Relaxed structures from a DFT study of one Ti atom on free-standing pristine monolayer h-BN, at 2% biaxial tension

They can include metastable forms and reference structures, such as a clean host or a free molecule. Learned potentials proposed many of the starting structures, and made any amorphous part.

A slab (B36N36Ti, net moment 2 μB), relaxed in r2SCAN+rVV10:
73
Lattice="15.2964 0 0 -7.6482 13.247 0 0 0 14" pbc="T T F"
N 1.274 0.737 6.018
N 3.825 0.736 6.012
N 6.373 0.736 6.009
N 8.921 0.736 6.009
N 11.469 0.736 6.01
N 14.019 0.737 6.017
B -0.001 1.496 6.016
B 2.56 1.479 6.02
B 5.101 1.473 6.013
B 7.647 1.473 6.011
B 10.193 1.473 6.012
B 12.734 1.479 6.019
N 2.549 2.946 6.012
N 5.098 2.944 6.014
N 7.647 2.944 6.013
N 10.195 2.944 6.013
N 12.744 2.946 6.01
N -0.001 2.961 5.986
B -1.277 3.688 6
B 1.275 3.688 6.001
B 3.825 3.682 6.013
B 6.373 3.68 6.013
B 8.921 3.68 6.013
B 11.469 3.682 6.011
N -1.277 5.156 6
N 1.275 5.156 6.001
N 3.824 5.152 6.009
N 6.373 5.152 6.012
N 8.921 5.152 6.012
N 11.47 5.153 6.008
B -2.552 5.89 6.005
B -0.001 5.891 6
B 2.55 5.889 6.006
B 5.098 5.887 6.011
B 7.647 5.887 6.013
B 10.196 5.888 6.01
N -2.55 7.36 6.003
N -0.001 7.361 6
N 2.548 7.359 6.004
N 5.097 7.359 6.008
N 7.647 7.359 6.012
N 10.197 7.359 6.008
B -3.824 8.094 6.005
B -1.276 8.096 6.001
B 1.273 8.095 6.002
B 3.822 8.093 6.005
B 6.372 8.093 6.012
B 8.922 8.093 6.012
N -3.822 9.564 6.001
N -1.275 9.567 6
N 1.272 9.567 6.001
N 3.82 9.564 6.001
N 6.371 9.566 6.01
N 8.923 9.566 6.011
B -5.093 10.298 6.001
B -2.548 10.302 6.001
B -0.001 10.303 6.002
B 2.546 10.302 6.001
B 5.091 10.298 6
B 7.647 10.29 6.019
N -5.086 11.767 5.987
N -2.546 11.774 6.001
N -0.001 11.775 6.004
N 2.544 11.774 6.001
N 5.083 11.767 5.985
N 7.647 11.774 6.017
B -6.354 12.5 6.016
B -3.818 12.508 6.001
B -1.274 12.511 6.006
B 1.271 12.511 6.005
B 3.815 12.508 6
B 6.351 12.499 6.014
Ti 7.643 13.245 8.015

A slab (B36N36Ti, net moment 2 μB), relaxed in r2SCAN+rVV10:
73
Lattice="15.2964 0 0 -7.6482 13.247 0 0 0 14" pbc="T T F"
N 1.265 0.72 6.021
N 3.829 0.713 5.984
N 6.368 0.72 5.998
N 8.913 0.721 6.002
N 11.458 0.72 5.999
N 13.997 0.713 5.985
B -0.031 1.445 6.017
B 2.56 1.445 6.018
B 5.097 1.454 5.998
B 7.64 1.457 6.003
B 10.185 1.457 6.004
B 12.729 1.454 5.998
N -0.011 2.929 6.021
N 2.54 2.929 6.02
N 5.091 2.929 6.01
N 7.639 2.929 6.006
N 10.187 2.929 6.006
N 12.735 2.929 6.01
B -1.296 3.671 6.02
B 1.265 3.689 6.018
B 3.825 3.671 6.019
B 6.366 3.666 6.01
B 8.913 3.666 6.008
B 11.459 3.666 6.011
N -1.286 5.138 6.01
N 3.815 5.139 6.01
N 6.364 5.137 6.011
N 8.913 5.137 6.01
N 11.461 5.137 6.011
N 1.265 5.153 5.984
B -2.562 5.875 6.011
B -0.011 5.881 5.998
B 2.541 5.881 5.998
B 5.091 5.875 6.01
B 7.639 5.873 6.011
B 10.187 5.873 6.011
N -2.56 7.345 6.006
N -0.011 7.349 5.998
N 2.541 7.349 5.998
N 5.089 7.345 6.006
N 7.638 7.344 6.01
N 10.187 7.344 6.01
B -3.835 8.08 6.009
B -1.286 8.082 6.003
B 1.265 8.083 5.999
B 3.815 8.082 6.003
B 6.364 8.08 6.008
B 8.913 8.08 6.012
N -3.834 9.551 6.006
N -1.285 9.552 6.002
N 1.265 9.553 5.999
N 3.814 9.552 6.002
N 6.363 9.551 6.007
N 8.913 9.551 6.012
B -5.108 10.285 6.011
B -2.558 10.286 6.004
B -0.01 10.288 6.001
B 2.539 10.288 6.001
B 5.088 10.286 6.004
B 7.638 10.285 6.011
N -5.108 11.758 6.01
N -2.556 11.757 5.999
N -0.009 11.76 5.999
N 2.538 11.76 6
N 5.086 11.757 5.999
N 7.637 11.758 6.011
B -6.384 12.483 6.02
B -3.828 12.491 5.999
B -1.282 12.495 5.999
B 1.265 12.496 6.001
B 3.811 12.495 5.999
B 6.357 12.491 5.999
Ti 1.265 2.192 8.016
